Relaxed surfaces of Rb4ZrSe4 (P42/nmc)

Miller indices refer to the conventional cell with roughly a = 9.7 Å, c = 7.7 Å. A slab's termination, or an adsorbate's site, needn't be the most stable one. Unless it was free, the lattice is the bulk crystal's, which may come from another functional.

A (101) slab with Rb4Se2 beyond the crystal's formula (Rb20Se18Zr4), relaxed in r2SCAN+rVV10:
42
Lattice="9.545 0 0 0 12.1322 0 0 0 29.4071" pbc="T T F"
Rb 0.043 0.517 8.284
Rb 4.729 0.517 8.284
Se 7.159 10.657 8.587
Se 2.386 10.522 9.331
Rb 2.386 5.091 9.762
Rb 5.143 8.447 9.811
Rb 9.175 8.447 9.811
Se 5.004 3.155 10.467
Se 9.314 3.155 10.467
Rb 7.159 0.267 11.462
Zr 7.159 3.977 11.545
Se 7.159 6.482 11.742
Zr 2.386 9.988 11.79
Se 2.386 7.463 12.069
Rb 2.386 1.665 12.316
Se 0.337 10.944 12.905
Se 4.435 10.944 12.905
Se 7.159 3.089 13.938
Rb 0.23 5.481 13.858
Rb 4.542 5.481 13.858
Rb 7.159 9.084 13.955
Rb 5.003 0.877 15.549
Rb 9.315 0.877 15.549
Se 2.386 3.269 15.469
Rb 2.386 9.406 15.452
Se 5.11 7.547 16.502
Se 9.208 7.547 16.502
Rb 7.159 4.693 17.091
Se 7.159 11.027 17.338
Zr 7.159 8.503 17.617
Se 2.386 12.009 17.665
Zr 2.386 2.381 17.862
Rb 2.386 6.091 17.945
Se 0.232 3.203 18.94
Se 4.541 3.203 18.94
Rb 7.159 1.267 19.645
Rb 0.37 10.043 19.596
Rb 4.402 10.043 19.596
Se 7.159 7.968 20.076
Se 2.386 7.834 20.82
Rb 4.816 5.841 21.123
Rb 9.502 5.841 21.123

A (101) slab with Rb10Se4 beyond the crystal's formula (Rb42Se36Zr8, net moment 2 μB), relaxed in r2SCAN+rVV10:
86
Lattice="12.1322 0 0 0 19.0901 0 0 0 29.4071" pbc="T T F"
Rb 0.519 9.501 8.039
Rb 0.597 4.765 8.128
Rb 4.784 11.913 8.055
Rb 0.5 14.361 8.098
Rb 0.592 0 8.233
Se 10.652 11.918 8.52
Se 10.687 2.397 8.585
Se 10.678 16.732 9.399
Se 10.785 7.126 9.484
Rb 8.46 0.353 9.733
Rb 8.471 4.446 9.73
Rb 4.98 7.166 9.655
Rb 8.553 9.806 9.745
Rb 5.013 16.695 9.679
Rb 8.551 14.015 9.784
Se 3.112 4.517 10.438
Se 3.054 9.851 10.417
Se 3.075 14.008 10.433
Se 3.13 0.221 10.521
Rb 0.173 11.901 11.414
Rb 0.238 2.42 11.484
Zr 3.967 2.393 11.545
Se 6.389 11.91 11.485
Zr 3.876 11.921 11.644
Se 6.478 2.397 11.664
Zr 9.993 16.722 11.817
Zr 9.987 7.143 11.867
Se 7.443 7.155 11.908
Se 7.452 16.722 11.958
Rb 1.579 7.136 12.187
Rb 1.614 16.685 12.28
Se 10.893 14.64 12.928
Se 10.875 9.212 13.006
Se 10.941 18.748 12.975
Se 10.889 5.112 13.052
Rb 5.539 5.009 13.812
Rb 5.534 9.285 13.807
Rb 8.96 11.94 13.815
Rb 5.486 14.583 13.8
Rb 5.451 18.847 13.809
Rb 9.033 2.358 13.909
Se 3.123 2.427 13.958
Se 3.127 11.918 14.058
Se 3.231 7.172 15.349
Se 3.235 16.663 15.449
Rb 9.457 16.732 15.498
Rb 0.907 0.243 15.598
Rb 0.872 4.507 15.608
Rb 9.53 7.15 15.592
Rb 0.824 9.805 15.6
Rb 0.819 14.081 15.595
Se 7.55 0.342 16.432
Se 7.616 9.878 16.401
Se 7.601 13.978 16.355
Se 7.597 4.45 16.479
Rb 4.744 2.405 17.127
Rb 4.779 11.954 17.22
Se 11.038 2.368 17.449
Zr 8.503 11.947 17.541
Se 11.047 11.935 17.499
Zr 8.497 2.368 17.59
Se 12.012 16.694 17.743
Zr 2.482 7.169 17.763
Se 12.101 7.18 17.922
Zr 2.391 16.697 17.862
Rb 6.12 16.671 17.923
Rb 6.185 7.189 17.993
Se 3.228 18.869 18.886
Se 3.283 5.082 18.974
Se 3.304 9.239 18.99
Se 3.246 14.573 18.969
Rb 9.939 5.075 19.623
Rb 1.345 2.395 19.728
Rb 9.938 9.284 19.662
Rb 10.019 14.644 19.677
Rb 10.03 18.738 19.674
Rb 1.378 11.924 19.752
Se 7.706 11.964 19.923
Se 7.812 2.358 20.008
Se 7.803 16.693 20.822
Se 7.839 7.173 20.888
Rb 5.766 0 21.174
Rb 5.858 4.73 21.309
Rb 5.761 14.325 21.279
Rb 1.574 7.177 21.353
Rb 5.839 9.589 21.368

A (101) slab with Rb6Se2 beyond the crystal's formula (Rb38Se34Zr8), relaxed in r2SCAN+rVV10:
80
Lattice="9.545 0 0 0 24.2643 0 0 0 29.4071" pbc="T T F"
Rb 7.159 4.428 7.983
Rb 0.067 0.228 8.162
Rb 4.705 0.228 8.162
Se 7.159 22.583 8.656
Se 2.386 10.276 8.945
Rb 2.386 4.856 9.575
Se 2.386 22.653 9.612
Rb 5.053 8.388 9.687
Rb 9.265 8.388 9.687
Rb 2.386 17.295 9.737
Rb 5.129 20.398 10.03
Rb 9.188 20.398 10.03
Se 5.085 2.93 10.394
Se 9.233 2.93 10.394
Se 5.047 15.673 10.701
Se 9.271 15.673 10.701
Rb 7.159 12.879 11.013
Se 7.159 6.296 11.348
Zr 2.386 9.962 11.395
Rb 7.159 24.255 11.512
Zr 7.159 3.774 11.597
Se 2.386 7.403 11.782
Zr 7.159 16.43 11.852
Rb 2.386 13.86 11.995
Zr 2.386 22.068 12.057
Rb 2.386 1.509 12.243
Se 7.159 18.919 12.238
Se 2.386 19.565 12.273
Se 0.238 10.904 12.381
Se 4.534 10.904 12.381
Se 0.34 23.036 13.191
Se 4.433 23.036 13.191
Rb 0.253 5.478 13.697
Rb 4.519 5.478 13.697
Rb 7.159 9.09 13.693
Se 7.159 3.105 14.032
Se 7.159 15.356 14.162
Rb 0.251 17.668 14.167
Rb 4.522 17.668 14.167
Rb 7.159 21.316 14.439
Rb 2.386 9.307 14.968
Rb 5.024 12.954 15.24
Rb 9.294 12.954 15.24
Se 2.386 15.267 15.245
Se 2.386 3.253 15.375
Rb 5.026 0.88 15.711
Rb 9.292 0.88 15.711
Rb 2.386 21.532 15.714
Se 5.113 7.586 16.216
Se 9.205 7.586 16.216
Se 5.011 19.718 17.026
Se 9.307 19.718 17.026
Se 7.159 11.058 17.134
Rb 7.159 4.849 17.164
Se 2.386 11.703 17.169
Zr 7.159 8.555 17.35
Rb 7.159 16.763 17.412
Zr 2.386 14.193 17.555
Se 7.159 23.219 17.625
Zr 2.386 2.585 17.81
Rb 2.386 6.367 17.895
Zr 7.159 20.66 18.012
Se 2.386 0.063 18.059
Rb 2.386 17.743 18.394
Se 0.274 14.949 18.706
Se 4.498 14.949 18.706
Se 0.312 3.428 19.013
Se 4.46 3.428 19.013
Rb 0.357 10.224 19.377
Rb 4.416 10.224 19.377
Rb 7.159 13.327 19.671
Rb 0.28 22.235 19.72
Rb 4.492 22.235 19.72
Rb 7.159 1.502 19.832
Se 7.159 7.97 19.795
Se 7.159 20.347 20.462
Se 2.386 8.039 20.751
Rb 4.84 6.13 21.245
Rb 9.478 6.13 21.245
Rb 2.386 1.93 21.424

A (101) slab with Rb6Se2 beyond the crystal's formula (Rb38Se34Zr8, net moment 2 μB), relaxed in r2SCAN+rVV10:
80
Lattice="9.545 0 0 0 24.2643 0 0 0 29.4071" pbc="T T F"
Rb 7.159 4.484 7.944
Rb 0.063 0.248 8.19
Rb 4.71 0.248 8.19
Se 7.159 22.599 8.66
Se 2.386 10.219 8.943
Rb 2.386 4.913 9.554
Se 2.386 22.632 9.571
Rb 5.081 8.374 9.701
Rb 9.237 8.374 9.701
Rb 2.386 17.293 9.753
Rb 5.136 20.405 10.028
Rb 9.182 20.405 10.028
Se 5.078 2.981 10.381
Se 9.24 2.981 10.381
Se 5.045 15.661 10.712
Se 9.272 15.661 10.712
Rb 7.159 12.867 11.007
Se 7.159 6.324 11.445
Zr 2.386 9.936 11.397
Rb 7.159 0.031 11.508
Zr 7.159 3.802 11.592
Se 2.386 7.385 11.813
Zr 7.159 16.422 11.857
Rb 2.386 13.838 11.999
Zr 2.386 22.083 12.026
Se 7.159 18.914 12.234
Rb 2.386 1.546 12.252
Se 2.386 19.582 12.277
Se 0.241 10.892 12.379
Se 4.532 10.892 12.379
Se 0.339 23.057 13.15
Se 4.434 23.057 13.15
Rb 0.249 5.479 13.719
Rb 4.524 5.479 13.719
Rb 7.159 9.108 13.737
Se 7.159 3.084 14.014
Se 7.159 15.358 14.171
Rb 0.251 17.669 14.168
Rb 4.522 17.669 14.168
Rb 7.159 21.327 14.424
Rb 2.386 9.295 14.983
Rb 5.023 12.953 15.239
Rb 9.294 12.953 15.239
Se 2.386 15.264 15.236
Se 2.386 3.274 15.393
Rb 5.021 0.879 15.688
Rb 9.296 0.879 15.688
Rb 2.386 21.515 15.67
Se 5.111 7.566 16.257
Se 9.206 7.566 16.257
Se 5.013 19.731 17.028
Se 9.304 19.731 17.028
Se 7.159 11.041 17.13
Rb 7.159 4.812 17.155
Se 2.386 11.708 17.173
Zr 7.159 8.54 17.381
Rb 7.159 16.784 17.408
Zr 2.386 14.2 17.55
Se 7.159 23.237 17.594
Zr 2.386 2.556 17.815
Rb 2.386 6.327 17.899
Se 2.386 0.034 17.962
Zr 7.159 20.686 18.01
Rb 2.386 17.756 18.4
Se 0.273 14.962 18.695
Se 4.5 14.962 18.695
Se 0.305 3.377 19.026
Se 4.467 3.377 19.026
Rb 0.363 10.217 19.379
Rb 4.409 10.217 19.379
Rb 7.159 13.329 19.654
Rb 0.308 22.249 19.706
Rb 4.464 22.249 19.706
Se 7.159 7.991 19.836
Rb 7.159 1.445 19.853
Se 7.159 20.403 20.464
Se 2.386 8.023 20.747
Rb 4.835 6.11 21.217
Rb 9.482 6.11 21.217
Rb 2.386 1.874 21.464

A (101) slab with Rb10Se4 beyond the crystal's formula (Rb42Se36Zr8), relaxed in r2SCAN+rVV10:
86
Lattice="12.1322 0 0 0 19.0901 0 0 0 29.4071" pbc="T T F"
Rb 0.398 14.295 8.029
Rb 0.431 0.006 8.069
Rb 0.46 9.549 8.149
Rb 4.975 2.316 8.21
Rb 0.437 4.812 8.184
Rb 4.961 11.998 8.198
Se 10.483 2.428 8.508
Se 10.457 11.879 8.495
Se 10.724 7.207 9.462
Se 10.806 16.689 9.544
Rb 4.992 16.691 9.663
Rb 8.544 0.229 9.819
Rb 8.351 9.702 9.796
Rb 8.534 14.066 9.837
Rb 8.437 4.624 9.878
Se 3.08 4.332 10.32
Se 3.085 9.969 10.322
Se 3.015 14.055 10.313
Se 3.048 0.245 10.384
Rb 0.153 2.329 11.381
Rb 0.123 11.954 11.398
Se 6.384 2.315 11.481
Se 6.356 12.016 11.485
Zr 3.855 2.323 11.623
Zr 3.827 12.006 11.601
Zr 10.159 7.193 11.922
Zr 9.993 16.689 11.927
Rb 1.823 7.152 12.048
Se 7.449 16.696 11.969
Se 7.655 7.223 12.194
Rb 1.574 16.661 12.19
Se 11.056 5.077 12.956
Se 11.158 9.207 13.065
Se 10.878 14.631 13.078
Se 10.88 18.756 13.053
Rb 5.524 5.046 13.688
Rb 5.4 9.289 13.663
Rb 8.994 2.443 13.784
Rb 5.497 14.557 13.826
Rb 5.512 18.826 13.811
Rb 8.997 11.821 13.866
Se 3.114 2.377 14.041
Se 3.053 11.986 14.009
Se 3.305 7.104 15.398
Se 3.244 16.713 15.366
Rb 9.493 7.269 15.541
Rb 0.846 0.264 15.596
Rb 0.861 4.534 15.581
Rb 9.497 16.647 15.623
Rb 0.958 9.801 15.744
Rb 0.834 14.044 15.719
Se 7.612 4.459 16.329
Se 7.333 9.883 16.342
Se 7.61 0.334 16.354
Se 7.434 14.013 16.451
Rb 4.784 2.429 17.217
Se 10.835 11.867 17.213
Se 11.041 2.395 17.438
Rb 4.535 11.938 17.359
Zr 8.498 2.401 17.48
Zr 8.331 11.897 17.485
Zr 2.531 7.084 17.806
Zr 2.503 16.767 17.784
Se 0.002 7.074 17.922
Se 12.107 16.775 17.926
Rb 6.235 7.136 18.009
Rb 6.205 16.761 18.026
Se 3.31 18.845 19.023
Se 3.343 5.035 19.094
Se 3.273 9.121 19.085
Se 3.278 14.758 19.087
Rb 10.054 14.466 19.529
Rb 9.956 5.024 19.57
Rb 10.139 9.388 19.611
Rb 9.946 18.861 19.588
Rb 1.366 2.399 19.744
Se 7.684 2.401 19.863
Se 7.767 11.883 19.945
Se 8.034 7.211 20.912
Se 8.007 16.663 20.899
Rb 1.397 7.092 21.209
Rb 5.921 14.278 21.223
Rb 1.383 16.774 21.197
Rb 5.898 9.541 21.258
Rb 5.928 19.084 21.339
Rb 5.961 4.795 21.378

A (101) slab with Rb10Se4 beyond the crystal's formula (Rb42Se36Zr8, net moment 1.9 μB), relaxed in r2SCAN+rVV10:
86
Lattice="12.1322 0 0 0 19.0901 0 0 0 29.4071" pbc="T T F"
Rb 0.415 14.315 8.03
Rb 0.442 19.077 8.076
Rb 4.936 2.207 8.2
Rb 0.399 4.806 8.235
Rb 0.443 9.549 8.213
Rb 4.948 12.088 8.217
Se 10.479 2.397 8.529
Se 10.469 11.905 8.513
Se 10.643 7.207 9.408
Rb 4.961 16.684 9.638
Se 10.838 16.686 9.595
Rb 8.515 0.179 9.762
Rb 8.342 9.74 9.814
Rb 8.528 14.097 9.823
Rb 8.413 4.6 9.871
Se 3.082 4.319 10.289
Se 3.1 9.975 10.326
Se 3.017 0.229 10.43
Se 2.992 14.056 10.364
Rb 0.146 2.283 11.389
Rb 0.12 11.999 11.412
Se 6.373 2.287 11.456
Se 6.359 12.042 11.502
Zr 3.846 2.323 11.617
Zr 3.829 12.006 11.625
Zr 10.148 7.191 11.884
Se 7.441 16.703 11.958
Zr 9.984 16.69 11.963
Rb 1.84 7.145 12.05
Se 7.65 7.223 12.2
Rb 1.556 16.651 12.219
Se 11.072 5.078 12.898
Se 11.16 9.21 13.011
Se 10.849 14.628 13.126
Se 10.879 18.743 13.107
Rb 8.99 2.439 13.733
Rb 5.524 5.042 13.673
Rb 5.419 9.3 13.689
Rb 5.52 14.561 13.842
Rb 5.488 18.817 13.787
Rb 8.993 11.813 13.894
Se 3.118 2.401 14.038
Se 3.062 11.976 14.035
Se 3.296 7.114 15.372
Se 3.241 16.689 15.369
Rb 9.497 7.277 15.514
Rb 0.87 0.273 15.62
Rb 0.838 4.529 15.565
Rb 0.939 9.79 15.718
Rb 0.834 14.048 15.734
Rb 9.501 16.651 15.674
Se 7.611 0.347 16.3
Se 7.642 4.462 16.281
Se 7.331 9.88 16.397
Se 7.418 14.012 16.509
Rb 4.802 2.439 17.188
Se 10.84 11.867 17.207
Zr 8.506 2.4 17.444
Se 11.049 2.387 17.449
Rb 4.518 11.945 17.357
Zr 8.343 11.899 17.523
Zr 2.529 7.084 17.782
Zr 2.512 16.767 17.79
Se -0.001 7.048 17.905
Rb 6.238 7.091 17.995
Rb 6.212 16.807 18.018
Se 12.117 16.803 17.951
Se 3.366 5.034 19.043
Se 3.341 18.861 18.977
Se 3.258 9.115 19.081
Se 3.276 14.771 19.118
Rb 10.078 14.491 19.536
Rb 9.962 4.993 19.584
Rb 10.149 9.35 19.593
Rb 9.975 18.911 19.645
Rb 1.397 2.406 19.769
Se 7.652 2.404 19.812
Se 7.847 11.883 19.999
Se 8.021 7.185 20.894
Se 8.011 16.693 20.878
Rb 1.411 7.002 21.19
Rb 5.915 9.541 21.194
Rb 5.959 14.284 21.172
Rb 1.422 16.883 21.207
Rb 5.916 0.013 21.332
Rb 5.943 4.775 21.377
